Relaxed structures: Al0.1875Ga0.8125N/In0.1875Al0.8125N on Al0.1875Ga0.8125N(0001)

Each layer is strained to the substrate's lattice, and an alloy is one quasirandom cell.

Bulk In0.1875Al0.8125N, strained in its (0001) plane (In0.1875Al0.8125N), relaxed in r2SCAN+rVV10:
{"group": "Cm", "cell": {"a": 10.971, "b": 6.334, "c": 10.289, "beta": 90.0}, "sites": [["Al", "2a", 0.1627, 0.5, 0.6231], ["Al", "2a", 0.1649, 0, 0.1309], ["Al", "2a", 0.1657, 0.5, 0.1302], ["Al", "2a", 0.3328, 0.5, 0.3771], ["Al", "2a", 0.335, 0, 0.3709], ["Al", "4b", 0.0818, 0.2528, 0.8832], ["Al", "4b", 0.0839, 0.2524, 0.3703], ["Al", "4b", 0.4179, 0.2512, 0.1347], ["Al", "4b", 0.4192, 0.2482, 0.6161], ["In", "2a", 0.1624, 0, 0.6213], ["In", "2a", 0.3337, 0.5, 0.8719], ["In", "2a", 0.3353, 0, 0.8772], ["N", "2a", 0.1539, 0, 0.9431], ["N", "2a", 0.1554, 0.5, 0.946], ["N", "2a", 0.1648, 0.5, 0.436], ["N", "2a", 0.1667, 0, 0.4149], ["N", "2a", 0.332, 0.5, 0.191], ["N", "2a", 0.3333, 0, 0.1862], ["N", "2a", 0.3335, 0.5, 0.6627], ["N", "2a", 0.3464, 0, 0.6705], ["N", "4b", 0.0753, 0.2703, 0.6954], ["N", "4b", 0.0843, 0.2518, 0.1883], ["N", "4b", 0.4188, 0.2496, 0.4305], ["N", "4b", 0.4295, 0.2527, 0.955]]}

A superlattice of the two layers (24 Al, 18 Ga, 6 In and 48 N atoms), relaxed in r2SCAN:
96
Lattice="6.334 0 0 -3.167 5.4854 0 0 0 30.8733" pbc="T T T"
N 0 3.637 0.615
N 1.588 0.93 0.674
N 4.746 0.93 0.674
N 3.167 3.615 0.834
Al 0 1.828 1.237
Al 3.167 1.8 1.308
Ga -1.566 4.57 1.336
Ga 1.566 4.57 1.336
N 0 1.829 3.141
N 3.167 1.849 3.199
N -1.608 4.549 3.271
N 1.607 4.549 3.271
Ga 1.578 0.92 3.839
Ga 4.756 0.92 3.839
Al 3.167 3.639 3.83
Ga 0 3.639 3.861
N 3.167 3.648 5.727
N 1.579 0.915 5.784
N 4.755 0.915 5.784
N 0 3.647 5.802
Ga 0 1.821 6.432
Ga 3.167 1.83 6.408
Ga -1.593 4.566 6.407
Ga 1.593 4.566 6.407
N 0 1.823 8.374
N 3.167 1.825 8.354
N -1.587 4.574 8.361
N 1.587 4.574 8.361
Ga 1.587 0.916 9.009
Ga 4.747 0.916 9.009
Ga 0 3.657 8.989
Ga 3.167 3.652 8.992
N 0 3.621 10.934
N 3.167 3.614 10.929
N 1.588 0.955 10.972
N 4.746 0.955 10.972
Al 0 1.834 11.541
Ga -1.587 4.564 11.546
Ga 1.587 4.564 11.546
Al 3.167 1.838 11.564
N 0 1.847 13.427
N 3.167 1.891 13.466
N -1.621 4.543 13.485
N 1.621 4.543 13.485
Ga 1.58 0.911 14.056
Ga 4.754 0.911 14.056
Ga 0 3.671 14.107
Al 3.167 3.678 14.123
N 1.572 0.776 15.963
N 4.762 0.776 15.963
N 3.167 3.801 16.05
N 0 3.786 16.06
In 3.167 1.818 16.746
Al -1.57 4.587 16.682
Al 1.569 4.587 16.682
In 0 1.826 16.795
N -1.457 4.662 18.605
N 1.457 4.662 18.605
N 3.167 1.69 18.866
N 0 1.83 18.942
Al 0 3.703 19.344
Al 1.594 0.89 19.417
Al 4.74 0.89 19.417
In 3.167 3.707 19.367
N 1.586 0.892 21.318
N 4.748 0.892 21.318
N 0 3.68 21.26
N 3.167 3.659 21.48
Al 0 1.837 21.863
Al 3.167 1.811 21.927
Al -1.568 4.567 21.932
Al 1.568 4.567 21.932
N 0 1.846 23.768
N 3.167 1.831 23.818
N -1.572 4.561 23.796
N 1.572 4.561 23.796
Al 1.576 0.901 24.342
Al 4.758 0.901 24.342
Al 0 3.669 24.391
Al 3.167 3.678 24.383
N 1.566 0.773 26.182
N 4.768 0.773 26.182
N 0 3.782 26.277
N 3.167 3.8 26.306
Al -1.566 4.588 26.92
Al 1.566 4.588 26.92
In 0 1.824 27.029
In 3.167 1.808 26.973
N -1.455 4.66 28.845
N 1.455 4.66 28.845
N 3.167 1.686 29.088
N 0 1.827 29.169
Al 1.596 0.89 29.649
Al 4.738 0.89 29.649
Al 0 3.698 29.576
In 3.167 3.702 29.6

A superlattice of the two layers (24 Al, 20 Ga, 4 In and 48 N atoms), relaxed in r2SCAN:
96
Lattice="6.334 0 0 -3.167 5.4854 0 0 0 30.8733" pbc="T T T"
N 0 1.826 0.579
N 3.167 1.848 0.637
N -1.606 4.547 0.654
N 1.606 4.547 0.654
Al 3.167 3.647 1.246
Ga 1.579 0.911 1.269
Ga 4.755 0.911 1.269
Ga 0 3.643 1.281
N 1.58 0.911 3.221
N 4.754 0.911 3.221
N 0 3.648 3.232
N 3.167 3.65 3.157
Ga 3.167 1.831 3.846
Ga -1.593 4.563 3.849
Ga 1.593 4.563 3.849
Ga 0 1.821 3.869
N 0 1.822 5.822
N 3.167 1.825 5.804
N -1.586 4.57 5.812
N 1.587 4.57 5.812
Ga 1.587 0.913 6.463
Ga 4.747 0.913 6.463
Ga 0 3.655 6.451
Ga 3.167 3.65 6.454
N 1.588 0.951 8.433
N 4.746 0.951 8.433
N 0 3.619 8.411
N 3.167 3.613 8.405
Al 0 1.825 9.007
Al 3.167 1.829 9.028
Ga -1.587 4.567 9.032
Ga 1.588 4.567 9.032
N 0 1.828 10.894
N 3.167 1.873 10.931
N -1.621 4.549 10.989
N 1.621 4.549 10.989
Ga 1.58 0.924 11.569
Ga 4.755 0.924 11.569
Ga 0 3.645 11.578
Al 3.167 3.649 11.598
N 1.574 0.925 13.519
N 4.761 0.925 13.519
N 0 3.644 13.526
N 3.167 3.655 13.512
Ga 0 1.829 14.202
Ga 3.167 1.813 14.159
Ga -1.569 4.583 14.153
Ga 1.57 4.583 14.153
N 3.167 1.683 16.103
N -1.457 4.65 16.1
N 1.457 4.65 16.101
N 0 1.83 16.193
Al 0 3.673 16.75
Al 1.595 0.913 16.76
Al 4.74 0.912 16.76
In 3.168 3.659 16.766
N 1.589 0.918 18.683
N 4.745 0.918 18.683
N 0 3.667 18.665
N 3.167 3.661 18.882
Al 0 1.84 19.272
Al 3.167 1.821 19.335
Al -1.566 4.58 19.314
Al 1.567 4.58 19.314
N 0 1.847 21.181
N 3.167 1.834 21.231
N -1.571 4.574 21.193
N 1.571 4.574 21.193
Al 1.576 0.907 21.764
Al 4.758 0.907 21.764
Al 0 3.678 21.796
Al 3.167 3.688 21.787
N 1.565 0.779 23.612
N 4.768 0.779 23.612
N 0 3.787 23.693
N 3.167 3.804 23.722
Al -1.566 4.591 24.346
Al 1.565 4.591 24.346
In 3.167 1.816 24.409
In 0 1.833 24.467
N -1.455 4.655 26.281
N 1.454 4.656 26.281
N 3.167 1.686 26.537
N 0 1.828 26.622
Al -0.001 3.701 27.035
Al 1.596 0.883 27.097
Al 4.738 0.883 27.097
In 3.166 3.704 27.053
N 1.587 0.883 29.003
N 4.746 0.883 29.003
N 0 3.677 28.967
N 3.167 3.654 29.177
Al 0 1.824 29.547
Al 3.167 1.8 29.617
Al -1.571 4.567 29.645
Al 1.57 4.567 29.645
